Relaxed point defects in LaZr3N5 (Cmcm)

Each is one defect in a periodic cell, named by the atoms that it adds and removes. Nearby atoms may have rearranged, and its site needn't be the most stable one. Unless it was free, the lattice is the bulk crystal's, which may come from another functional.

One interstitial N atom (La10N51Zr30, charge -1), loosely relaxed in r2SCAN:
91
Lattice="-8.1631 -5.4159 0 8.1631 -5.4159 0 0 0 13.7524" pbc="T T T"
Zr -4.928 -5.376 0.034
Zr 1.589 -5.372 0.02
N 1.716 -9.246 0.576
N -1.592 -9.425 0.707
N -3.324 -4.017 0.676
N -0.03 -4.044 0.666
N 3.258 -3.956 0.712
Zr -3.274 -7.962 1.527
Zr 0.01 -7.969 1.524
Zr 3.223 -7.92 1.514
Zr -1.759 -2.653 1.502
Zr 1.632 -2.457 1.575
N -1.607 -6.564 1.849
N 4.856 -6.543 1.835
N -0.322 -1.386 1.819
N -4.772 -6.537 1.876
N 1.62 -6.528 1.857
N 0.641 -0.459 1.938
La -3.248 -5.21 3.42
La 0.029 -5.195 3.433
La 3.315 -5.172 3.424
La 6.63 -5.165 3.359
N 1.648 -3.364 3.433
N 4.93 -3.397 3.444
N 0.033 -8.711 3.476
N -1.645 -3.468 3.45
N -4.818 -3.261 3.464
La -6.364 -5.02 3.694
N -1.62 -6.558 5.039
N 1.665 -6.538 5.046
N 4.957 -6.544 5.026
N 0.028 -1.145 5.03
N -4.863 -6.584 5.079
Zr -3.228 -7.965 5.34
Zr -1.6 -2.543 5.304
Zr 1.657 -2.538 5.34
Zr 0.028 -7.919 5.377
Zr 3.33 -7.891 5.382
N -1.606 -9.39 6.213
N 1.666 -9.398 6.185
N -3.238 -3.978 6.21
N 0.028 -3.979 6.189
N 3.294 -3.985 6.195
Zr -8.143 -5.426 6.9
Zr -4.857 -5.425 6.925
Zr -1.605 -5.411 6.883
Zr 1.664 -5.407 6.882
Zr 4.936 -5.409 6.882
N -3.238 -6.846 7.604
N 0.026 -6.844 7.592
N 3.298 -6.847 7.575
N -1.602 -1.428 7.595
N 1.652 -1.434 7.598
Zr -1.61 -8.316 8.418
Zr 1.655 -8.307 8.427
Zr -3.239 -2.901 8.401
Zr 0.018 -2.9 8.417
Zr 3.283 -2.903 8.427
N 0.03 -9.695 8.738
N -4.878 -4.279 8.747
N -1.609 -4.28 8.736
N 1.656 -4.276 8.744
N 4.919 -4.279 8.74
N -4.894 -7.462 10.326
N -1.616 -7.47 10.317
N 4.897 -7.466 10.294
N 1.65 -7.447 10.306
La -6.527 -5.677 10.331
La -3.254 -5.693 10.328
La 0.009 -5.692 10.325
La 3.271 -5.68 10.344
La 6.534 -5.701 10.326
N 0.014 -2.055 10.317
N -0.002 -9.71 11.891
N -4.904 -4.312 11.881
N -1.647 -4.297 11.885
N 1.628 -4.283 11.901
N 4.887 -4.271 11.9
Zr -1.632 -8.329 12.212
Zr 1.642 -8.32 12.25
Zr -3.261 -2.9 12.194
Zr -0.01 -2.91 12.225
Zr 3.267 -2.885 12.239
N -3.26 -6.881 13.042
N -0.012 -6.862 13.038
N 3.279 -6.833 13.024
N -1.697 -1.457 12.962
N 1.594 -1.468 13.083
Zr -1.635 -5.478 13.725
Zr 4.861 -5.457 13.732
Zr 8.118 -5.444 13.729

One interstitial N atom (La10N51Zr30, charge +2, atomic moments summing to 0.7 μB), loosely relaxed in r2SCAN:
91
Lattice="-8.1631 -5.4159 0 8.1631 -5.4159 0 0 0 13.7524" pbc="T T T"
N -1.625 -9.387 0.66
N 1.628 -9.388 0.659
N -3.26 -3.998 0.684
N 0.002 -3.98 0.678
N 3.264 -3.997 0.685
Zr -0.001 -7.843 1.211
Zr -3.257 -7.968 1.528
Zr 3.257 -7.966 1.531
Zr -1.625 -2.558 1.508
Zr 1.623 -2.557 1.507
N -1.658 -6.558 1.798
N 1.66 -6.558 1.796
N 0 -1.15 1.849
N -4.907 -6.576 1.853
N 4.91 -6.576 1.853
N -0.001 -8.884 3.434
N 0.002 -7.685 3.436
La -6.471 -5.332 3.434
La 6.471 -5.333 3.435
La -3.248 -5.154 3.432
La 0 -5.174 3.433
La 3.247 -5.149 3.432
N -4.972 -3.418 3.436
N -1.641 -3.375 3.437
N 1.637 -3.373 3.437
N 4.972 -3.416 3.436
N -4.906 -6.575 5.018
N 4.909 -6.575 5.018
N 0 -1.149 5.022
N -1.658 -6.559 5.073
N 1.66 -6.56 5.075
Zr -3.258 -7.967 5.344
Zr 3.257 -7.966 5.341
Zr -1.625 -2.557 5.366
Zr 1.623 -2.555 5.367
Zr -0.002 -7.843 5.659
N -1.624 -9.39 6.211
N 1.627 -9.391 6.212
N -3.26 -3.999 6.185
N 0.002 -3.981 6.191
N 3.264 -3.999 6.183
Zr -4.906 -5.446 6.885
Zr -1.676 -5.393 6.906
Zr 1.677 -5.393 6.907
Zr 4.906 -5.447 6.887
Zr 0 -0.01 6.883
N -3.286 -6.857 7.589
N -0.001 -6.87 7.562
N 3.284 -6.856 7.589
N -1.635 -1.451 7.575
N 1.633 -1.451 7.574
Zr -3.271 -2.9 8.412
Zr 0.001 -2.906 8.404
Zr 3.273 -2.899 8.413
Zr -1.654 -8.342 8.455
Zr 1.655 -8.343 8.454
N -0.001 -9.709 8.745
N -4.903 -4.289 8.732
N -1.633 -4.288 8.737
N 1.635 -4.288 8.738
N 4.904 -4.289 8.733
N -4.893 -7.476 10.311
N 4.899 -7.478 10.311
N -1.625 -7.434 10.312
N 1.63 -7.436 10.312
La -6.54 -5.719 10.316
La -3.279 -5.678 10.312
La 0 -5.658 10.31
La 3.278 -5.68 10.312
La 6.538 -5.722 10.318
N 0.003 -2.07 10.31
N 0 -9.706 11.881
N -4.902 -4.287 11.892
N -1.632 -4.287 11.885
N 1.634 -4.287 11.885
N 4.902 -4.287 11.892
Zr -1.654 -8.342 12.169
Zr 1.655 -8.342 12.17
Zr -3.269 -2.898 12.211
Zr 0.001 -2.903 12.218
Zr 3.27 -2.896 12.21
N -3.286 -6.856 13.036
N 3.285 -6.856 13.036
N 0 -6.868 13.061
N -1.634 -1.45 13.053
N 1.631 -1.449 13.053
Zr -4.907 -5.445 13.738
Zr -1.677 -5.392 13.717
Zr 1.678 -5.393 13.716
Zr 4.907 -5.447 13.737
Zr 0 -0.008 13.742

One interstitial N atom (La10N51Zr30, charge +4, atomic moments summing to 0.7 μB), loosely relaxed in r2SCAN:
91
Lattice="-8.1631 -5.4159 0 8.1631 -5.4159 0 0 0 13.7524" pbc="T T T"
N 3.266 -3.961 0.541
N -1.658 -9.373 0.712
N 1.635 -9.378 0.672
N -3.266 -3.961 0.669
N 0.026 -3.956 0.708
Zr -3.27 -7.819 1.266
Zr 1.626 -2.406 1.265
Zr 3.264 -7.996 1.446
Zr -0.013 -7.932 1.525
Zr -1.626 -2.52 1.528
N 1.624 -6.556 1.844
N 4.907 -6.557 1.845
N -4.9 -6.457 1.794
N -1.661 -6.56 1.86
N 0.027 -1.144 1.862
N 3.266 -3.097 3
N -0.062 -8.832 3.422
La -6.52 -5.152 3.441
La -3.277 -5.148 3.434
La 0.044 -5.119 3.418
La 6.485 -5.12 3.426
N -1.575 -3.412 3.427
N -4.902 -3.29 3.435
La 3.267 -5.66 3.488
N 2.092 -3.274 3.452
N 4.44 -3.273 3.454
N -1.651 -6.567 4.993
N 1.622 -6.58 5.027
N 4.905 -6.581 5.032
N 0.02 -1.151 4.996
N -4.897 -6.575 5.063
Zr -0.021 -7.941 5.326
Zr -1.617 -2.522 5.332
Zr 3.262 -8.039 5.431
Zr -3.265 -7.844 5.595
Zr 1.629 -2.43 5.597
N -1.646 -9.401 6.148
N 0.015 -3.986 6.142
N 1.642 -9.41 6.178
N -3.274 -3.995 6.174
N 3.267 -3.974 6.252
Zr -4.899 -5.395 6.915
Zr -1.582 -5.39 6.868
Zr 1.645 -5.433 6.884
Zr 4.882 -5.431 6.887
Zr 8.11 -5.389 6.869
N -3.255 -6.881 7.528
N 1.619 -1.466 7.53
N -0.003 -6.861 7.555
N 3.262 -6.873 7.571
N -1.634 -1.445 7.561
Zr -1.616 -8.304 8.442
Zr 1.625 -8.312 8.408
Zr -3.261 -2.898 8.406
Zr -0.019 -2.891 8.439
Zr 3.265 -2.944 8.464
N -0.01 -9.704 8.707
N -4.9 -4.295 8.731
N -1.625 -4.287 8.705
N 1.624 -4.286 8.731
N 4.906 -4.285 8.734
N 1.623 -7.479 10.306
N 4.908 -7.478 10.303
N -4.898 -7.407 10.303
N -1.638 -7.439 10.306
La -6.539 -5.651 10.314
La -3.263 -5.652 10.308
La 0.011 -5.677 10.3
La 3.261 -5.736 10.307
La 6.512 -5.677 10.312
N 0.007 -2.021 10.301
N -0.012 -9.692 11.905
N -4.897 -4.275 11.876
N -1.622 -4.278 11.902
N 1.616 -4.279 11.866
N 4.908 -4.279 11.868
Zr -1.621 -8.304 12.176
Zr 1.623 -8.302 12.213
Zr -3.254 -2.883 12.212
Zr -0.016 -2.884 12.172
Zr 3.262 -2.946 12.154
N 3.263 -6.858 13.044
N -3.25 -6.861 13.08
N -0.001 -6.844 13.051
N -1.637 -1.429 13.056
N 1.611 -1.448 13.082
Zr -0.051 -10.797 13.735
Zr -4.9 -5.359 13.691
Zr -1.587 -5.381 13.734
Zr 1.65 -5.416 13.723
Zr 4.877 -5.414 13.725

One interstitial La atom (La11N50Zr30, charge +3), loosely relaxed in r2SCAN:
91
Lattice="-8.1631 -5.4159 0 8.1631 -5.4159 0 0 0 13.7524" pbc="T T T"
Zr 1.655 -5.396 0.037
Zr 4.874 -5.395 0.04
Zr -1.541 -5.412 0.052
Zr 8.067 -5.412 0.053
Zr -4.9 -5.16 0.188
N -1.685 -9.369 0.76
N 1.647 -9.348 0.781
N -3.281 -3.932 0.781
N 0.05 -3.95 0.756
N 3.263 -4.08 0.864
Zr 0.012 -7.908 1.592
Zr 3.264 -7.829 1.624
Zr -1.648 -2.494 1.593
Zr -3.164 -7.934 1.669
N -4.899 -6.622 1.748
Zr 1.528 -2.516 1.668
N -1.598 -6.528 1.942
N 1.625 -6.526 1.904
N 4.902 -6.526 1.905
N -0.039 -1.114 1.944
N 0.005 -8.774 3.486
La -0.002 -5.159 3.492
La 6.532 -5.159 3.493
La -6.531 -5.097 3.465
La -3.267 -5.098 3.465
La 3.265 -5.103 3.467
N -1.644 -3.36 3.486
N 1.603 -3.382 3.491
N 4.92 -3.382 3.492
N -4.902 -3.337 3.488
N -4.9 -6.518 5.005
N -1.613 -6.532 5.039
N -0.024 -1.116 5.039
N 1.638 -6.519 5.085
N 4.889 -6.519 5.086
Zr -3.216 -7.883 5.32
Zr 1.58 -2.468 5.319
Zr 0.001 -7.925 5.369
Zr 3.265 -7.859 5.353
Zr -1.635 -2.511 5.369
N -1.656 -9.381 6.214
N 1.618 -9.368 6.205
N -3.254 -3.952 6.205
N 0.02 -3.963 6.214
N 3.263 -3.925 6.19
Zr -4.898 -5.278 6.794
Zr -1.577 -5.402 6.892
Zr 1.629 -5.409 6.928
Zr 4.899 -5.407 6.924
Zr 8.104 -5.402 6.892
N -3.235 -6.83 7.512
N 1.598 -1.414 7.513
N 3.262 -6.855 7.642
N 0.011 -6.826 7.6
N -1.648 -1.41 7.603
Zr 3.261 -2.688 7.943
Zr 1.576 -8.379 8.336
Zr -3.211 -2.961 8.336
Zr -1.67 -8.266 8.467
Zr 0.034 -2.853 8.467
N -0.071 -9.694 8.738
N -4.9 -4.266 8.69
N -1.566 -4.278 8.738
N 1.766 -4.209 8.814
N 4.764 -4.211 8.814
N -4.896 -7.252 10.141
N -1.624 -7.407 10.328
La 3.263 -6.382 10.34
N -0.008 -1.993 10.329
N 1.528 -7.724 10.354
La 0.068 -5.669 10.359
La 6.464 -5.673 10.359
La -6.581 -5.55 10.354
La -3.215 -5.548 10.355
Zr 3.281 -3.728 10.438
N -3.162 -2.309 10.354
N 1.661 -4.299 11.86
N 4.875 -4.301 11.862
N -0.03 -9.707 11.967
N -4.9 -4.352 12.005
N -1.602 -4.29 11.965
Zr -1.627 -8.252 12.232
Zr -0.005 -2.838 12.236
Zr 1.565 -8.359 12.371
Zr -3.198 -2.942 12.371
La 3.265 -2.488 12.827
N 0.054 -6.864 13.114
N 3.263 -6.883 13.072
N -2.939 -6.778 13.083
N -1.69 -1.447 13.113
N 1.306 -1.367 13.098

One interstitial Zr atom (La10N50Zr31, charge +4), relaxed in r2SCAN:
91
Lattice="-8.1631 -5.4159 0 8.1631 -5.4159 0 0 0 13.7524" pbc="T T T"
N 3.263 -3.981 0.613
N -1.615 -9.383 0.677
N 1.64 -9.399 0.699
N -3.274 -3.984 0.699
N -0.02 -3.965 0.677
Zr -3.077 -7.934 1.228
Zr 1.444 -2.519 1.224
Zr 3.263 -7.982 1.485
Zr 0.053 -7.915 1.522
Zr -1.688 -2.499 1.52
N -1.605 -6.558 1.81
N 1.65 -6.555 1.84
N 4.878 -6.555 1.84
N -4.9 -6.546 1.796
N -0.027 -1.142 1.812
N -0.002 -8.766 3.436
La 3.261 -5.437 3.439
La -6.606 -5.06 3.434
La -3.198 -5.052 3.434
La 0.01 -5.132 3.437
La 6.51 -5.136 3.437
N 1.616 -3.37 3.445
N 4.915 -3.36 3.437
N -4.903 -3.347 3.437
N -1.638 -3.347 3.436
Zr 3.262 -2.276 3.434
N 1.65 -6.557 5.034
N 4.876 -6.556 5.033
N -1.603 -6.558 5.062
N -4.896 -6.549 5.073
N -0.029 -1.143 5.061
Zr 3.263 -7.985 5.389
Zr 0.053 -7.916 5.352
Zr -1.69 -2.499 5.354
Zr -3.078 -7.934 5.642
Zr 1.44 -2.526 5.642
N -1.615 -9.384 6.195
N 1.64 -9.402 6.173
N -3.274 -3.984 6.173
N -0.022 -3.967 6.194
N 3.265 -3.985 6.263
Zr -4.9 -5.389 6.924
Zr -1.594 -5.399 6.903
Zr 1.666 -5.445 6.92
Zr 4.862 -5.44 6.918
Zr 8.122 -5.4 6.901
N -3.247 -6.87 7.545
N 1.613 -1.455 7.546
N 0.022 -6.851 7.592
N 3.263 -6.854 7.591
N -1.656 -1.436 7.592
Zr 1.628 -8.313 8.42
Zr -3.265 -2.896 8.418
Zr 3.264 -2.935 8.448
Zr -1.602 -8.317 8.471
Zr -0.034 -2.9 8.472
N -0.004 -9.697 8.737
N -4.898 -4.292 8.73
N -1.631 -4.281 8.737
N 1.621 -4.279 8.748
N 4.908 -4.279 8.749
N 1.638 -7.485 10.313
N 4.894 -7.484 10.312
N -4.897 -7.425 10.312
N -1.634 -7.425 10.312
La -6.531 -5.66 10.314
La -3.268 -5.659 10.312
La 0.021 -5.689 10.312
La 3.263 -5.714 10.315
La 6.505 -5.69 10.313
N 0.004 -2.008 10.311
N -0.003 -9.696 11.889
N -4.897 -4.29 11.895
N -1.631 -4.28 11.888
N 1.62 -4.279 11.878
N 4.907 -4.279 11.877
Zr -1.603 -8.316 12.152
Zr 1.629 -8.312 12.206
Zr -3.264 -2.894 12.205
Zr -0.034 -2.899 12.151
Zr 3.264 -2.934 12.174
N 3.264 -6.853 13.037
N 0.022 -6.849 13.032
N -1.657 -1.434 13.034
N -3.246 -6.87 13.078
N 1.611 -1.457 13.08
Zr -4.898 -5.384 13.702
Zr -1.592 -5.399 13.721
Zr 1.666 -5.441 13.707
Zr 4.862 -5.441 13.708
Zr 8.121 -5.397 13.723

N in place of one La atom (La9N51Zr30, charge +2), loosely relaxed in r2SCAN:
90
Lattice="-8.1631 -5.4159 0 8.1631 -5.4159 0 0 0 13.7524" pbc="T T T"
Zr 0.002 -10.683 0.052
N 0.003 -3.92 0.542
N -1.648 -9.413 0.7
N 1.654 -9.413 0.7
N -3.219 -4.004 0.683
N 3.223 -4.003 0.683
Zr -1.629 -2.416 1.192
Zr 1.628 -2.415 1.195
Zr -3.293 -8.011 1.54
Zr 3.294 -8.012 1.539
Zr 0.001 -7.809 1.653
N -1.725 -6.602 1.813
N 1.726 -6.602 1.812
N 0 -1.188 1.827
N -4.93 -6.61 1.851
N 4.933 -6.609 1.852
N -0.001 -8.848 3.435
La -3.047 -5.283 3.436
La 3.048 -5.282 3.435
La -6.484 -5.198 3.436
La 6.487 -5.2 3.435
N 0.004 -3.615 3.434
N -4.785 -3.467 3.435
N -1.167 -3.507 3.436
N 1.176 -3.494 3.435
N 4.783 -3.469 3.434
N -4.93 -6.609 5.021
N 4.932 -6.608 5.019
N -0.001 -1.188 5.048
N -1.724 -6.602 5.057
N 1.726 -6.602 5.058
Zr 0 -7.81 5.215
Zr -3.292 -8.01 5.328
Zr 3.293 -8.011 5.331
Zr -1.631 -2.417 5.677
Zr 1.629 -2.416 5.676
N -1.649 -9.412 6.172
N 1.653 -9.412 6.173
N -3.221 -4.004 6.188
N 3.225 -4.003 6.188
N 0.003 -3.92 6.328
Zr 0 -10.682 6.824
Zr -4.832 -5.419 6.891
Zr -1.609 -5.427 6.88
Zr 1.611 -5.424 6.88
Zr 4.833 -5.418 6.887
N -1.666 -1.47 7.549
N 1.667 -1.469 7.549
N -3.263 -6.865 7.612
N 0.002 -6.854 7.556
N 3.266 -6.866 7.612
Zr -1.638 -8.309 8.377
Zr 1.643 -8.309 8.379
Zr -3.282 -2.914 8.463
Zr 0.002 -2.937 8.487
Zr 3.285 -2.915 8.462
N 0.003 -9.713 8.701
N -4.889 -4.3 8.721
N 4.893 -4.299 8.718
N -1.632 -4.297 8.762
N 1.635 -4.298 8.762
N -1.622 -7.532 10.313
N 1.632 -7.531 10.314
N -4.913 -7.442 10.313
N 4.922 -7.441 10.313
La -3.237 -5.721 10.309
La 0.002 -5.746 10.308
La 3.242 -5.72 10.309
La -6.525 -5.627 10.312
La 6.526 -5.628 10.31
N 0.004 -1.962 10.312
N 0.002 -9.717 11.926
N -4.887 -4.303 11.903
N -1.631 -4.298 11.86
N 1.634 -4.299 11.859
N 4.892 -4.302 11.905
Zr 0.002 -2.938 12.137
Zr -1.639 -8.313 12.247
Zr 1.643 -8.313 12.247
Zr -3.28 -2.916 12.162
Zr 3.285 -2.918 12.162
N -3.263 -6.864 13.009
N 3.265 -6.865 13.01
N 0.001 -6.855 13.064
N -1.666 -1.468 13.072
N 1.668 -1.469 13.073
Zr -4.832 -5.418 13.735
Zr -1.607 -5.426 13.743
Zr 1.61 -5.425 13.743
Zr 4.832 -5.416 13.739

N in place of one La atom (La9N51Zr30, charge -2), loosely relaxed in r2SCAN:
90
Lattice="-8.1631 -5.4159 0 8.1631 -5.4159 0 0 0 13.7524" pbc="T T T"
Zr -0.004 -10.756 0.039
Zr -4.889 -5.428 0.021
Zr 1.621 -5.404 0.012
Zr 4.917 -5.406 0.002
N -0.003 -3.941 0.573
N -1.641 -9.391 0.693
N 1.647 -9.394 0.694
N -3.219 -3.995 0.704
N 3.231 -3.983 0.691
Zr 3.306 -7.942 1.548
Zr -1.598 -2.526 1.528
Zr 1.605 -2.541 1.531
Zr -3.322 -7.998 1.603
Zr 0.068 -7.899 1.717
N -4.902 -6.557 1.835
N 1.714 -6.605 1.772
N 4.895 -6.55 1.807
N 0.006 -1.12 1.823
N -1.671 -6.692 2.211
N 0.032 -9.01 3.438
N -0.969 -6.344 3.439
La -6.452 -5.269 3.44
La 6.435 -5.262 3.437
La 2.879 -5.168 3.436
La -3.088 -5.019 3.44
N 4.803 -3.493 3.438
N -4.899 -3.371 3.437
N 1.663 -3.203 3.439
N -1.72 -3.142 3.437
N -1.67 -6.693 4.666
N -4.9 -6.557 5.042
N 1.714 -6.605 5.105
N 4.895 -6.55 5.068
N 0.004 -1.121 5.055
Zr 0.068 -7.902 5.16
Zr -3.321 -7.998 5.274
Zr 3.307 -7.944 5.328
Zr -1.599 -2.526 5.347
Zr 1.605 -2.539 5.346
N -1.64 -9.392 6.185
N 1.647 -9.393 6.186
N -3.219 -3.994 6.174
N 3.231 -3.984 6.183
N -0.002 -3.94 6.302
Zr -0.003 -10.756 6.839
Zr -4.888 -5.427 6.854
Zr -1.602 -5.352 6.927
Zr 1.62 -5.403 6.865
Zr 4.916 -5.405 6.873
N -3.22 -6.842 7.511
N -0.018 -6.829 7.532
N 3.291 -6.852 7.635
N -1.633 -1.417 7.622
N 1.65 -1.425 7.618
Zr -1.628 -8.279 8.378
Zr 1.646 -8.301 8.395
Zr -3.278 -2.855 8.403
Zr 3.265 -2.895 8.415
Zr 0.024 -2.847 8.391
N 0.006 -9.664 8.728
N -4.889 -4.268 8.729
N -1.628 -4.316 8.717
N 4.904 -4.252 8.736
N 1.656 -4.272 8.753
N 1.627 -7.457 10.316
N 4.921 -7.473 10.315
N -4.872 -7.434 10.313
N -1.627 -7.439 10.315
La -6.525 -5.671 10.318
La -3.259 -5.655 10.316
La 0.02 -5.661 10.313
La 3.276 -5.688 10.311
La 6.542 -5.651 10.314
N 0.007 -2.021 10.315
N 0.004 -9.665 11.901
N -4.888 -4.269 11.901
N -1.625 -4.316 11.91
N 1.657 -4.273 11.876
N 4.9 -4.252 11.891
Zr 1.646 -8.304 12.236
Zr -3.276 -2.859 12.226
Zr 3.263 -2.893 12.211
Zr 0.025 -2.848 12.238
Zr -1.629 -8.281 12.25
N 3.292 -6.852 12.99
N -1.632 -1.416 13.006
N 1.648 -1.425 13.013
N -3.221 -6.844 13.118
N -0.019 -6.83 13.095
Zr -1.603 -5.353 13.701

N in place of one La atom (La9N51Zr30, charge -1, atomic moments summing to 0.7 μB), loosely relaxed in r2SCAN:
90
Lattice="-8.1631 -5.4159 0 8.1631 -5.4159 0 0 0 13.7524" pbc="T T T"
Zr -0.003 -10.762 0.034
Zr -4.887 -5.43 0.017
Zr 1.624 -5.405 0.006
N -0.001 -3.941 0.571
N -1.645 -9.382 0.692
N 1.635 -9.382 0.701
N -3.219 -4.002 0.71
N 3.236 -3.971 0.709
Zr 3.318 -7.939 1.545
Zr -1.601 -2.53 1.538
Zr 1.592 -2.537 1.532
Zr -3.348 -8.006 1.584
Zr 0.102 -7.908 1.701
N -4.902 -6.561 1.83
N 1.717 -6.609 1.778
N 4.902 -6.553 1.813
N -0.002 -1.121 1.825
N -1.67 -6.652 2.235
N 0.045 -9.013 3.438
N -0.974 -6.512 3.439
La -6.472 -5.279 3.438
La 2.898 -5.16 3.437
La 6.435 -5.243 3.438
La -3.143 -5.001 3.438
N 4.824 -3.467 3.438
N -4.905 -3.373 3.438
N -1.709 -3.195 3.438
N 1.659 -3.207 3.438
N -1.67 -6.652 4.642
N -4.901 -6.562 5.046
N 1.717 -6.609 5.098
N 4.903 -6.554 5.062
N -0.001 -1.122 5.053
Zr 0.102 -7.909 5.175
Zr -3.348 -8.007 5.293
Zr 3.318 -7.938 5.331
Zr -1.601 -2.53 5.338
Zr 1.592 -2.537 5.345
N -1.645 -9.382 6.187
N 1.635 -9.382 6.177
N -3.22 -4.001 6.165
N 3.237 -3.972 6.166
N -0.001 -3.941 6.302
Zr -0.003 -10.761 6.843
Zr -4.886 -5.43 6.859
Zr 1.624 -5.403 6.869
Zr 4.923 -5.421 6.881
Zr -1.599 -5.339 6.935
N -3.224 -6.841 7.501
N -0.014 -6.824 7.519
N 3.297 -6.847 7.631
N -1.634 -1.406 7.619
N 1.642 -1.418 7.619
Zr -1.628 -8.279 8.374
Zr 1.64 -8.302 8.396
Zr -3.278 -2.862 8.409
Zr 3.268 -2.891 8.42
Zr 0.03 -2.85 8.394
N 0.004 -9.662 8.727
N -4.891 -4.262 8.723
N -1.626 -4.316 8.716
N 1.662 -4.27 8.747
N 4.903 -4.249 8.733
N 1.629 -7.453 10.315
N 4.923 -7.472 10.313
N -4.873 -7.431 10.314
N -1.628 -7.437 10.315
La -6.527 -5.667 10.319
La -3.258 -5.658 10.315
La 0.017 -5.666 10.314
La 3.281 -5.683 10.316
La 6.541 -5.641 10.32
N 0.004 -2.02 10.313
N 0.005 -9.661 11.903
N -4.889 -4.261 11.906
N -1.625 -4.315 11.911
N 1.659 -4.27 11.882
N 4.899 -4.247 11.895
Zr 1.641 -8.303 12.234
Zr -3.276 -2.861 12.218
Zr 3.265 -2.891 12.207
Zr 0.029 -2.847 12.234
Zr -1.629 -8.282 12.256
N 3.298 -6.847 12.998
N -1.633 -1.406 13.012
N 1.641 -1.418 13.012
N -3.225 -6.842 13.127
N -0.014 -6.826 13.109
Zr 4.924 -5.421 13.745
Zr -1.599 -5.341 13.692

N in place of one Zr atom (La10N51Zr29, charge +1), loosely relaxed in r2SCAN:
90
Lattice="-8.1631 -5.4159 0 8.1631 -5.4159 0 0 0 13.7524" pbc="T T T"
Zr -4.872 -5.466 0.005
Zr 4.867 -5.466 0.007
Zr -0.002 -10.687 0.116
N -1.784 -9.551 0.69
N 1.783 -9.548 0.683
N 0.001 -3.984 0.701
N -3.249 -4.024 0.76
N 3.252 -4.022 0.761
Zr -3.202 -8.057 1.496
Zr 3.202 -8.059 1.496
Zr -1.666 -2.522 1.515
Zr 1.666 -2.521 1.516
N -1.186 -6.804 1.882
N 1.183 -6.814 1.881
N -4.835 -6.608 1.873
N 4.833 -6.609 1.874
N -0.001 -1.115 1.871
N -0.001 -7.394 2.284
N -0.005 -8.39 3.19
La -6.555 -5.115 3.364
La -3.271 -5.148 3.441
La 3.273 -5.143 3.444
La 6.553 -5.118 3.364
N -4.917 -3.409 3.436
N -1.658 -3.352 3.444
N 1.655 -3.352 3.444
N 4.914 -3.407 3.437
La 0.001 -5.025 3.504
N -4.893 -6.52 4.988
N -1.643 -6.516 5.006
N 1.644 -6.516 5.006
N 4.893 -6.522 4.988
N 0.001 -1.094 4.989
Zr -3.266 -7.925 5.333
Zr 3.266 -7.925 5.33
Zr -1.636 -2.474 5.33
Zr 1.636 -2.474 5.331
Zr -0.001 -7.837 5.43
N -1.608 -9.36 6.125
N 1.61 -9.362 6.124
N -3.271 -3.955 6.164
N 3.274 -3.955 6.162
N 0.001 -3.947 6.159
Zr 0.001 -10.801 6.855
Zr -4.9 -5.402 6.858
Zr -1.644 -5.376 6.867
Zr 1.644 -5.376 6.868
Zr 4.902 -5.403 6.859
N 0.001 -6.857 7.486
N 1.636 -1.416 7.55
N -3.273 -6.825 7.559
N 3.273 -6.825 7.56
N -1.636 -1.416 7.55
Zr -1.636 -8.304 8.418
Zr 1.636 -8.304 8.419
Zr -3.268 -2.874 8.401
Zr 0.001 -2.885 8.415
Zr 3.268 -2.873 8.401
N 0.001 -9.683 8.72
N -4.904 -4.262 8.703
N -1.634 -4.262 8.72
N 1.637 -4.262 8.72
N 4.905 -4.262 8.703
N -4.89 -7.455 10.316
N -1.648 -7.478 10.312
N 1.652 -7.479 10.312
N 4.894 -7.456 10.316
La -6.528 -5.667 10.339
La -3.261 -5.673 10.279
La 3.26 -5.675 10.28
La 6.527 -5.667 10.34
N 0.002 -2.038 10.329
La 0 -5.669 10.389
N -4.864 -4.314 11.881
N -1.64 -4.3 11.924
N 1.641 -4.3 11.924
N 4.865 -4.314 11.882
N 0 -9.688 11.951
Zr -1.626 -8.317 12.241
Zr 1.627 -8.317 12.244
Zr -3.265 -2.919 12.203
Zr 3.263 -2.921 12.202
Zr -0.001 -2.807 12.267
N 0.001 -6.735 12.838
N -1.653 -1.49 13.064
N 1.655 -1.491 13.066
N -3.167 -6.922 13.155
N 3.169 -6.922 13.156
Zr -1.566 -5.441 13.683
Zr 1.559 -5.44 13.683
